Relaxed structures: P4/mmm TiAlN2(001) [rock salt (100)] on Pnma Li3PO4(101)

8 cells of TiAlN2(001) on 1 of Li3PO4(101), with [100] along [010]; the film is strained by +3.7% and −1.7% in the plane and −0.5% along its normal. The learned potential PET-MAD placed the film on the substrate, for up to three pairs of terminations. DFT then relaxed up to 6 Å on each side of the interface, with the rest of the substrate held and the rest of the film rigid, and the same atoms of each slab alone.

The interface (24 Al, 48 Li, 48 N, 64 O, 16 P and 24 Ti atoms), relaxed in r2SCAN+rVV10:
224
Lattice="6.0636 0 0 0 11.491 0 0 0 43.2" pbc="T T F"
O 3.315 5.076 6.955
O 5.946 5.173 7.058
Li 1.61 4.279 7.202
Li 1.071 6.683 7.189
Li 0.06 11.14 7.423
O 1.445 10.07 7.577
P 4.602 4.741 7.705
Li 4.409 8.627 7.939
O 4.646 3.209 7.989
O 4.496 10.519 7.984
O 2.631 7.898 8.208
O 0.169 7.979 8.301
Li 3.204 2.224 8.532
P 1.45 8.859 8.485
O 1.593 3.154 8.725
Li 5.954 2.367 8.883
O 4.543 5.442 9.11
O 5.831 0.564 9.405
P 4.518 11.187 9.353
O 3.316 0.647 9.548
Li 3.029 6.473 9.454
Li 6.001 6.491 9.557
Li 1.563 11.271 9.84
O 1.504 5.36 9.987
O 1.516 9.347 9.96
P 1.544 3.835 10.117
Li 4.536 4.234 10.544
O 4.544 10.146 10.485
O 0.247 3.313 10.806
O 2.778 3.372 10.918
Li 3.027 9.068 11.019
Li 6.061 9.072 11.01
Li 6.061 1.439 11.288
Li 3.031 1.488 11.291
O 3.294 7.205 11.326
O 5.815 7.209 11.352
Li 1.526 6.456 11.685
O 1.514 0.452 11.802
P 4.548 6.754 12.105
O 4.548 5.224 12.264
O 4.548 1.153 12.381
Li 4.548 10.729 12.36
Li 0.008 4.137 12.716
Li 3.024 4.137 12.716
O 0.257 9.963 12.733
O 2.775 9.963 12.733
P 1.516 10.842 12.882
O 1.516 5.216 13.169
O 4.548 7.421 13.496
P 4.548 1.795 13.784
O 3.288 2.674 13.932
O 5.807 2.674 13.932
Li 3.04 8.501 13.95
Li 6.056 8.501 13.95
Li 1.516 1.908 14.306
O 1.516 11.484 14.285
O 1.516 7.413 14.401
P 1.516 5.884 14.56
O 4.548 0.694 14.857
Li 4.548 6.212 14.981
O 0.257 5.435 15.331
O 2.775 5.435 15.331
Li 0.008 11.142 15.405
Li 3.024 11.142 15.405
Li 3.04 3.564 15.676
Li 6.056 3.564 15.676
O 3.288 9.271 15.75
O 5.807 9.271 15.75
Li 1.516 8.494 16.1
O 1.516 2.521 16.224
P 4.548 8.823 16.52
O 4.548 7.293 16.68
Li 4.548 1.307 16.775
O 4.548 3.222 16.796
O 0.257 0.541 17.148
O 2.775 0.541 17.148
Li 0.008 6.206 17.131
Li 3.024 6.206 17.131
P 1.516 1.42 17.297
O 1.516 7.285 17.585
O 4.548 9.49 17.911
P 4.548 3.864 18.199
O 3.288 4.743 18.348
O 5.807 4.743 18.348
Li 3.04 10.57 18.365
Li 6.056 10.57 18.365
O 1.516 2.062 18.7
Li 1.516 3.977 18.721
O 1.511 9.488 18.793
P 1.498 7.959 18.977
O 4.566 2.76 19.274
Li 4.51 8.306 19.424
Li 3.052 1.749 19.741
O 0.218 7.511 19.718
O 2.746 7.505 19.767
Li 0.024 1.706 19.863
Li 0.008 5.65 20.073
Li 3.034 5.651 20.097
O 5.738 11.319 20.109
O 3.217 11.367 20.23
Li 1.426 10.515 20.498
O 1.516 4.616 20.675
P 4.523 10.906 20.96
O 4.563 5.359 21.139
Li 4.62 3.438 21.16
O 4.492 9.379 21.16
O 0.277 2.637 21.606
O 2.798 2.63 21.556
Li 6.012 8.116 21.552
Li 2.956 8.183 21.648
P 1.522 3.525 21.752
O 1.387 9.203 21.861
Li 2.758 0.826 22.059
O 4.519 0.199 22.294
P 4.608 5.773 22.633
O 1.306 0.03 22.753
O 5.854 6.644 22.901
O 3.394 6.681 22.944
Li 6.036 1.328 23.019
O 1.674 4.108 23.176
P 1.32 10.047 23.151
Li 3.345 3.042 23.368
O 4.622 4.42 23.397
Li 1.605 6.056 23.609
Li 4.662 8.014 23.936
O 0.008 9.674 23.902
O 2.638 9.707 23.903
Li 4.38 10.725 23.891
Al 1.703 3.757 25.217
N 3.269 2.724 25.298
Al 4.793 3.858 25.264
N 0.198 2.701 25.367
N 1.747 5.57 25.716
N 4.191 8.426 25.839
Al 2.608 9.557 25.784
N 4.726 11.346 25.802
N 4.784 5.596 25.926
Al 5.76 9.602 25.876
N 1.676 11.322 25.928
Al 0.163 0.978 26.046
Al 3.183 0.984 26.013
N 1.166 8.35 25.982
Al 0.266 6.671 26.129
Al 3.268 6.696 26.079
N 3.094 1.161 28.029
N 0.055 1.15 28.05
Ti 1.613 5.322 28.075
Ti 4.633 5.332 28.052
N 0.04 6.847 28.103
N 3.063 6.849 28.059
Ti 1.492 8.343 28.072
Ti 4.5 8.354 28.063
N 3.022 9.751 28.097
N 6.05 9.76 28.075
Ti 1.567 11.159 28.069
Ti 4.57 11.163 28.07
Ti 1.563 2.625 28.161
Ti 4.603 2.627 28.163
N 0.065 3.99 28.234
N 3.105 3.986 28.218
Al 0.035 6.866 30.125
Al 3.072 6.864 30.131
Al 0.046 1.114 30.156
Al 3.077 1.118 30.163
N 1.572 2.538 30.174
N 4.598 2.537 30.175
Al 0.051 4.023 30.201
Al 3.087 4.021 30.199
N 1.576 5.447 30.171
N 4.597 5.453 30.174
N 1.527 8.308 30.163
N 4.559 8.311 30.153
Al 0.008 9.741 30.154
Al 3.042 9.74 30.163
N 1.549 11.19 30.161
N 4.579 11.189 30.153
N 0.037 1.128 32.244
N 3.068 1.128 32.244
Ti 1.552 2.565 32.244
Ti 4.584 2.565 32.244
N 0.037 4.001 32.244
N 3.068 4.001 32.244
Ti 1.552 5.438 32.244
Ti 4.584 5.438 32.244
N 0.037 6.874 32.244
N 3.068 6.874 32.244
Ti 1.552 8.31 32.244
Ti 4.584 8.31 32.244
N 0.037 9.747 32.244
N 3.068 9.747 32.244
Ti 1.552 11.183 32.244
Ti 4.584 11.183 32.244
Al 0.038 1.128 34.31
Al 3.07 1.128 34.31
N 1.55 2.565 34.309
N 4.582 2.565 34.309
Al 0.038 4.001 34.31
Al 3.07 4.001 34.31
N 1.55 5.438 34.309
N 4.582 5.438 34.309
Al 0.038 6.874 34.31
Al 3.07 6.874 34.31
N 1.55 8.311 34.309
N 4.582 8.311 34.309
Al 0.038 9.747 34.31
Al 3.07 9.747 34.31
N 1.55 11.183 34.309
N 4.582 11.183 34.309
N 0.032 1.127 36.345
N 3.064 1.127 36.345
Ti 1.547 2.563 36.303
Ti 4.579 2.563 36.303
N 0.032 4 36.345
N 3.064 4 36.345
Ti 1.547 5.436 36.303
Ti 4.579 5.436 36.303
N 0.032 6.873 36.345
N 3.064 6.873 36.345
Ti 1.547 8.309 36.303
Ti 4.579 8.309 36.303
N 0.032 9.746 36.345
N 3.064 9.746 36.345
Ti 1.547 11.181 36.303
Ti 4.579 11.181 36.303

The slab of Pnma Li3PO4(101) alone (48 Li, 64 O and 16 P atoms), relaxed in r2SCAN+rVV10:
128
Lattice="6.0636 0 0 0 11.491 0 0 0 30.24" pbc="T T F"
O 3.315 5.076 6.535
O 5.946 5.173 6.638
Li 1.61 4.279 6.782
Li 1.071 6.683 6.768
Li 0.06 11.14 7.003
O 1.445 10.07 7.157
P 4.602 4.741 7.285
Li 4.409 8.627 7.519
O 4.646 3.209 7.569
O 4.496 10.519 7.564
O 2.631 7.898 7.788
O 0.169 7.979 7.881
Li 3.204 2.224 8.112
P 1.45 8.859 8.065
O 1.593 3.154 8.305
Li 5.954 2.367 8.463
O 4.543 5.442 8.69
P 4.518 11.187 8.933
O 5.831 0.564 8.985
Li 3.029 6.473 9.034
O 3.316 0.647 9.128
Li 6.001 6.491 9.137
Li 1.563 11.271 9.42
O 1.516 9.347 9.539
O 1.504 5.36 9.567
P 1.544 3.835 9.696
Li 4.536 4.234 10.124
O 4.544 10.146 10.064
O 0.247 3.313 10.386
O 2.778 3.372 10.498
Li 3.027 9.068 10.599
Li 6.061 9.072 10.59
Li 6.061 1.439 10.868
Li 3.031 1.488 10.871
O 3.294 7.205 10.906
O 5.815 7.209 10.932
Li 1.526 6.456 11.265
O 1.514 0.452 11.382
P 4.548 6.754 11.685
O 4.548 5.224 11.844
Li 4.548 10.729 11.94
O 4.548 1.153 11.961
Li 0.008 4.137 12.295
Li 3.024 4.137 12.295
O 0.257 9.963 12.313
O 2.775 9.963 12.313
P 1.516 10.842 12.462
O 1.516 5.216 12.749
O 4.548 7.421 13.076
P 4.548 1.795 13.364
O 3.288 2.674 13.512
O 5.807 2.674 13.512
Li 3.04 8.501 13.53
Li 6.056 8.501 13.53
Li 1.516 1.908 13.886
O 1.516 11.484 13.865
O 1.516 7.413 13.981
P 1.516 5.884 14.14
O 4.548 0.694 14.437
Li 4.548 6.212 14.561
O 0.257 5.435 14.911
O 2.775 5.435 14.911
Li 0.008 11.142 14.984
Li 3.024 11.142 14.984
Li 3.04 3.564 15.256
Li 6.056 3.564 15.256
O 3.288 9.271 15.33
O 5.807 9.271 15.33
Li 1.516 8.494 15.679
O 1.516 2.521 15.803
P 4.548 8.823 16.1
O 4.548 7.293 16.259
Li 4.548 1.307 16.355
O 4.548 3.222 16.376
O 0.257 0.541 16.728
O 2.775 0.541 16.728
Li 0.008 6.206 16.711
Li 3.024 6.206 16.711
P 1.516 1.42 16.877
O 1.516 7.285 17.164
O 4.548 9.49 17.491
P 4.548 3.864 17.779
O 3.288 4.743 17.927
O 5.807 4.743 17.927
Li 3.04 10.57 17.945
Li 6.056 10.57 17.945
O 1.516 2.062 18.28
Li 1.516 3.977 18.301
O 1.528 9.488 18.392
P 1.522 7.954 18.558
O 4.547 2.762 18.857
Li 4.562 8.266 18.988
O 0.267 7.509 19.338
O 2.79 7.499 19.311
Li 0 1.726 19.378
Li 3.031 1.776 19.381
Li 3.027 5.63 19.656
Li 6.055 5.64 19.65
O 5.811 11.326 19.743
O 3.281 11.392 19.864
Li 1.506 10.478 20.123
O 1.509 4.56 20.184
P 4.579 10.872 20.554
O 4.543 5.358 20.711
O 4.537 9.346 20.686
Li 4.593 3.436 20.851
O 0.282 2.568 21.122
Li 2.973 8.214 21.116
Li 6.061 8.233 21.221
O 2.799 2.647 21.252
P 1.489 3.514 21.315
O 1.511 9.27 21.56
Li 2.93 0.857 21.802
O 4.633 0.064 21.946
Li 0.169 1.013 22.174
P 4.478 5.844 22.187
O 3.197 6.726 22.375
O 5.66 6.805 22.466
O 1.614 0.011 22.686
O 1.468 4.183 22.683
Li 1.372 6.073 22.738
P 1.569 9.97 22.966
O 4.473 4.633 23.095
Li 3.079 3.574 23.303
Li 4.066 8.021 23.51
Li 4.646 10.425 23.476
O 2.91 9.535 23.62
O 0.291 9.63 23.728

The strained slab of P4/mmm TiAlN2(001) [rock salt (100)] alone (24 Al, 48 N and 24 Ti atoms), relaxed in r2SCAN+rVV10:
96
Lattice="6.0636 0 0 0 11.491 0 0 0 24" pbc="T T F"
N 2.021 2.722 6.702
N 5.053 2.722 6.702
N 1.033 5.595 6.701
N 4.065 5.595 6.701
N 2.022 8.468 6.702
N 5.054 8.467 6.702
N 1.034 11.34 6.701
N 4.065 11.341 6.702
Al 2.546 0.931 6.797
Al 5.578 0.931 6.797
Al 0.508 3.804 6.798
Al 3.54 3.804 6.798
Al 2.546 6.677 6.796
Al 5.578 6.676 6.796
Al 0.509 9.549 6.797
Al 3.541 9.549 6.798
N 3.022 1.124 9.019
N 6.054 1.124 9.019
Ti 1.592 2.564 8.998
Ti 4.624 2.564 8.998
N 0.035 3.997 9.018
N 3.067 3.997 9.018
Ti 1.465 5.438 8.998
Ti 4.497 5.438 8.998
N 3.022 6.87 9.019
N 6.054 6.87 9.019
Ti 1.592 8.31 8.998
Ti 4.624 8.31 8.998
N 0.035 9.742 9.019
N 3.067 9.742 9.019
Ti 1.465 11.183 8.998
Ti 4.497 11.183 8.998
Al 0.001 1.125 11.061
Al 3.033 1.125 11.061
N 1.54 2.562 11.074
N 4.572 2.562 11.074
Al 0.024 3.998 11.061
Al 3.056 3.998 11.061
N 1.517 5.434 11.074
N 4.549 5.434 11.074
Al 0.001 6.871 11.061
Al 3.033 6.871 11.061
N 1.54 8.307 11.074
N 4.572 8.307 11.074
Al 0.024 9.743 11.061
Al 3.056 9.743 11.061
N 1.517 11.18 11.074
N 4.549 11.18 11.074
N 0.013 1.127 13.147
N 3.045 1.127 13.147
Ti 1.529 2.564 13.147
Ti 4.56 2.564 13.147
N 0.013 4 13.147
N 3.045 4 13.147
Ti 1.529 5.436 13.147
Ti 4.56 5.436 13.147
N 0.013 6.873 13.147
N 3.045 6.873 13.147
Ti 1.529 8.309 13.147
Ti 4.56 8.309 13.147
N 0.013 9.746 13.147
N 3.045 9.746 13.147
Ti 1.529 11.182 13.147
Ti 4.56 11.182 13.147
Al 0.014 1.127 15.213
Al 3.046 1.127 15.213
N 1.527 2.564 15.211
N 4.558 2.564 15.211
Al 0.014 4 15.213
Al 3.046 4 15.213
N 1.527 5.437 15.211
N 4.558 5.437 15.211
Al 0.014 6.873 15.213
Al 3.046 6.873 15.213
N 1.527 8.309 15.211
N 4.558 8.309 15.211
Al 0.014 9.746 15.213
Al 3.046 9.746 15.213
N 1.527 11.182 15.211
N 4.558 11.182 15.211
N 0.008 1.126 17.247
N 3.04 1.126 17.247
Ti 1.523 2.562 17.205
Ti 4.555 2.562 17.205
N 0.008 3.999 17.247
N 3.04 3.999 17.247
Ti 1.523 5.435 17.205
Ti 4.555 5.435 17.205
N 0.008 6.872 17.247
N 3.04 6.872 17.247
Ti 1.523 8.307 17.205
Ti 4.555 8.307 17.205
N 0.008 9.745 17.247
N 3.04 9.745 17.247
Ti 1.523 11.18 17.205
Ti 4.555 11.18 17.205

The interface (24 Al, 48 Li, 48 N, 64 O, 16 P and 24 Ti atoms), relaxed in r2SCAN+rVV10:
224
Lattice="6.0636 0 0 0 11.491 0 0 0 43.2" pbc="T T F"
O 3.315 5.076 6.939
O 5.946 5.173 7.042
Li 1.61 4.279 7.186
Li 1.071 6.683 7.173
Li 0.06 11.14 7.407
O 1.445 10.07 7.561
P 4.602 4.741 7.689
Li 4.409 8.627 7.923
O 4.646 3.209 7.973
O 4.496 10.519 7.968
O 2.631 7.898 8.192
O 0.169 7.979 8.285
Li 3.204 2.224 8.516
P 1.45 8.859 8.469
O 1.593 3.154 8.709
Li 5.954 2.367 8.867
O 4.543 5.442 9.094
P 4.518 11.187 9.337
O 5.831 0.564 9.389
Li 3.029 6.473 9.438
O 3.316 0.647 9.532
Li 6.001 6.491 9.542
Li 1.563 11.271 9.824
O 1.516 9.347 9.944
O 1.504 5.36 9.971
P 1.544 3.835 10.101
Li 4.536 4.234 10.528
O 4.544 10.146 10.469
O 0.247 3.313 10.79
O 2.778 3.372 10.903
Li 3.027 9.068 11.003
Li 6.061 9.072 10.994
Li 6.061 1.439 11.272
Li 3.031 1.488 11.276
O 3.294 7.205 11.31
O 5.815 7.209 11.336
Li 1.526 6.456 11.669
O 1.514 0.452 11.786
P 4.548 6.754 12.089
O 4.548 5.224 12.249
Li 4.548 10.729 12.344
O 4.548 1.153 12.365
Li 0.008 4.137 12.7
Li 3.024 4.137 12.7
O 0.257 9.963 12.717
O 2.775 9.963 12.717
P 1.516 10.842 12.866
O 1.516 5.216 13.153
O 4.548 7.421 13.48
P 4.548 1.795 13.768
O 3.288 2.674 13.917
O 5.807 2.674 13.917
Li 3.04 8.501 13.934
Li 6.056 8.501 13.934
Li 1.516 1.908 14.29
O 1.516 11.484 14.269
O 1.516 7.413 14.385
P 1.516 5.884 14.544
O 4.548 0.694 14.841
Li 4.548 6.212 14.965
O 0.257 5.435 15.315
O 2.775 5.435 15.315
Li 0.008 11.142 15.389
Li 3.024 11.142 15.389
Li 3.04 3.564 15.66
Li 6.056 3.564 15.66
O 3.288 9.271 15.734
O 5.807 9.271 15.734
Li 1.516 8.494 16.084
O 1.516 2.521 16.208
P 4.548 8.823 16.504
O 4.548 7.293 16.664
Li 4.548 1.307 16.759
O 4.548 3.222 16.78
O 0.257 0.541 17.133
O 2.775 0.541 17.133
Li 0.008 6.206 17.115
Li 3.024 6.206 17.115
P 1.516 1.42 17.281
O 1.516 7.285 17.569
O 4.548 9.49 17.895
P 4.548 3.864 18.183
O 3.288 4.743 18.332
O 5.807 4.743 18.332
Li 3.04 10.57 18.349
Li 6.056 10.57 18.349
O 1.516 2.062 18.684
Li 1.516 3.977 18.705
O 1.505 9.479 18.776
P 1.487 7.949 18.961
O 4.577 2.773 19.268
Li 4.502 8.271 19.389
Li 3.068 1.775 19.727
O 0.212 7.501 19.711
O 2.735 7.487 19.747
Li 0.021 1.722 19.822
Li 0.018 5.64 20.091
Li 3.061 5.644 20.1
O 5.722 11.299 20.103
O 3.197 11.357 20.184
Li 1.419 10.494 20.439
O 1.56 4.618 20.691
P 4.486 10.865 20.916
O 4.434 9.341 21.113
O 4.573 5.532 21.239
Li 4.684 3.518 21.258
O 2.898 2.628 21.536
O 0.362 2.619 21.559
Li 2.869 8.122 21.586
Li 5.934 8.105 21.587
P 1.618 3.507 21.763
O 1.335 9.201 21.797
Li 2.764 0.845 21.998
O 4.481 0.143 22.258
Li 6.019 1.171 22.651
O 1.362 0.018 22.773
P 4.534 5.832 22.771
O 3.234 6.646 23.082
P 1.279 10.013 23.107
O 1.759 4.033 23.187
O 5.695 6.8 23.154
O 4.72 4.48 23.463
Li 1.361 5.829 23.592
Li 3.526 3.104 23.65
O 6.001 9.702 23.813
Li 4.231 8.252 23.882
O 2.581 9.626 23.864
Li 4.221 10.803 23.898
N 4.066 2.626 25.834
Ti 5.575 4.06 25.833
N 1.09 5.492 25.875
N 4.156 8.339 25.94
Ti 5.731 9.778 25.947
N 4.136 11.218 25.909
Ti 2.566 1.179 25.997
Ti 5.658 1.182 25.969
N 1.067 2.607 25.958
Ti 2.557 4.059 25.978
N 4.107 5.494 26.039
Ti 2.624 6.913 26.02
Ti 5.673 6.907 25.977
Ti 2.601 9.778 25.971
N 1.104 11.242 26.026
N 1.121 8.331 26.058
N 2.628 1.183 27.991
N 5.596 1.191 27.984
Al 1.051 2.63 27.991
Al 4.113 2.623 27.976
N 2.576 4.04 27.994
N 5.625 4.038 27.958
Al 1.067 5.47 27.995
Al 4.133 5.475 28.006
N 2.611 6.911 28.015
N 5.654 6.909 28.001
Al 1.105 8.35 28.031
Al 4.15 8.368 27.993
N 2.641 9.793 28.018
N 5.641 9.795 28.008
Al 1.099 11.215 28.021
Al 4.136 11.219 27.976
Ti 2.61 1.177 30.072
Ti 5.628 1.177 30.078
N 1.083 2.608 30.066
N 4.117 2.614 30.078
Ti 2.598 4.043 30.071
Ti 5.632 4.042 30.076
N 1.086 5.48 30.077
N 4.122 5.479 30.072
Ti 2.612 6.916 30.079
Ti 5.638 6.917 30.082
N 1.095 8.355 30.081
N 4.129 8.353 30.08
Ti 2.622 9.794 30.077
Ti 5.636 9.796 30.078
N 1.092 11.232 30.067
N 4.125 11.23 30.083
N 2.606 1.173 32.153
N 5.638 1.173 32.153
Al 1.09 2.61 32.153
Al 4.122 2.61 32.153
N 2.606 4.046 32.153
N 5.638 4.046 32.153
Al 1.09 5.483 32.153
Al 4.122 5.483 32.153
N 2.606 6.919 32.153
N 5.638 6.919 32.153
Al 1.09 8.355 32.153
Al 4.122 8.355 32.153
N 2.606 9.792 32.153
N 5.638 9.792 32.153
Al 1.09 11.228 32.153
Al 4.122 11.228 32.153
Ti 2.605 1.174 34.223
Ti 5.637 1.174 34.223
N 1.089 2.61 34.214
N 4.121 2.61 34.214
Ti 2.605 4.046 34.223
Ti 5.637 4.046 34.223
N 1.089 5.482 34.214
N 4.121 5.482 34.214
Ti 2.605 6.919 34.223
Ti 5.637 6.919 34.223
N 1.089 8.355 34.214
N 4.121 8.355 34.214
Ti 2.605 9.792 34.223
Ti 5.637 9.792 34.223
N 1.089 11.228 34.214
N 4.121 11.228 34.214
Al 1.091 2.611 36.275
Al 4.123 2.611 36.275
Al 1.091 5.484 36.275
Al 4.123 5.484 36.275
Al 1.091 8.357 36.275
Al 4.123 8.357 36.275
Al 1.091 11.23 36.275
Al 4.123 11.23 36.275
N 2.601 1.174 36.362
N 5.633 1.174 36.362
N 2.601 4.047 36.362
N 5.633 4.047 36.362
N 2.601 6.92 36.362
N 5.633 6.92 36.362
N 2.601 9.792 36.362
N 5.633 9.792 36.362

The strained slab of P4/mmm TiAlN2(001) [rock salt (100)] alone (24 Al, 48 N and 24 Ti atoms), relaxed in r2SCAN+rVV10:
96
Lattice="6.0636 0 0 0 11.491 0 0 0 24" pbc="T T F"
Ti 2.597 1.17 6.822
Ti 5.629 1.171 6.822
N 1.081 2.607 6.781
N 4.113 2.607 6.781
Ti 2.597 4.043 6.822
Ti 5.629 4.043 6.822
N 1.081 5.48 6.781
N 4.113 5.48 6.781
Ti 2.597 6.916 6.822
Ti 5.629 6.916 6.822
N 1.081 8.353 6.781
N 4.113 8.353 6.781
Ti 2.597 9.788 6.822
Ti 5.629 9.789 6.822
N 1.081 11.225 6.781
N 4.113 11.225 6.781
N 2.597 1.17 8.825
N 5.629 1.171 8.825
Al 1.082 2.607 8.835
Al 4.114 2.607 8.835
N 2.597 4.044 8.825
N 5.629 4.044 8.825
Al 1.082 5.48 8.835
Al 4.114 5.48 8.835
N 2.597 6.916 8.825
N 5.629 6.916 8.825
Al 1.082 8.352 8.835
Al 4.114 8.352 8.835
N 2.597 9.789 8.825
N 5.629 9.789 8.825
Al 1.082 11.225 8.835
Al 4.114 11.225 8.835
Ti 2.598 1.17 10.909
Ti 5.629 1.171 10.909
N 1.082 2.607 10.901
N 4.113 2.607 10.901
Ti 2.598 4.043 10.908
Ti 5.629 4.043 10.909
N 1.082 5.48 10.901
N 4.113 5.48 10.901
Ti 2.598 6.916 10.909
Ti 5.629 6.916 10.909
N 1.082 8.352 10.901
N 4.114 8.352 10.901
Ti 2.598 9.789 10.909
Ti 5.63 9.789 10.909
N 1.082 11.225 10.901
N 4.114 11.225 10.901
N 2.598 1.17 12.98
N 5.63 1.17 12.98
Al 1.082 2.607 12.98
Al 4.114 2.607 12.98
N 2.598 4.043 12.98
N 5.63 4.043 12.98
Al 1.082 5.479 12.98
Al 4.114 5.479 12.98
N 2.598 6.916 12.98
N 5.63 6.916 12.98
Al 1.082 8.352 12.98
Al 4.114 8.352 12.98
N 2.598 9.789 12.98
N 5.63 9.789 12.98
Al 1.082 11.225 12.98
Al 4.114 11.225 12.98
N 1.081 2.607 15.041
N 4.113 2.607 15.041
N 1.081 5.479 15.041
N 4.113 5.479 15.041
N 1.081 8.352 15.041
N 4.113 8.352 15.041
N 1.081 11.225 15.041
N 4.113 11.225 15.041
Ti 2.597 1.171 15.05
Ti 5.629 1.171 15.05
Ti 2.597 4.043 15.05
Ti 5.629 4.043 15.05
Ti 2.597 6.916 15.05
Ti 5.629 6.916 15.05
Ti 2.597 9.789 15.05
Ti 5.629 9.789 15.05
Al 1.083 2.608 17.102
Al 4.115 2.608 17.102
Al 1.083 5.481 17.102
Al 4.115 5.481 17.102
Al 1.083 8.354 17.102
Al 4.115 8.354 17.102
Al 1.083 11.226 17.102
Al 4.115 11.226 17.102
N 2.593 1.171 17.189
N 5.624 1.171 17.189
N 2.593 4.044 17.189
N 5.624 4.044 17.189
N 2.593 6.917 17.189
N 5.624 6.917 17.189
N 2.593 9.789 17.189
N 5.624 9.789 17.189
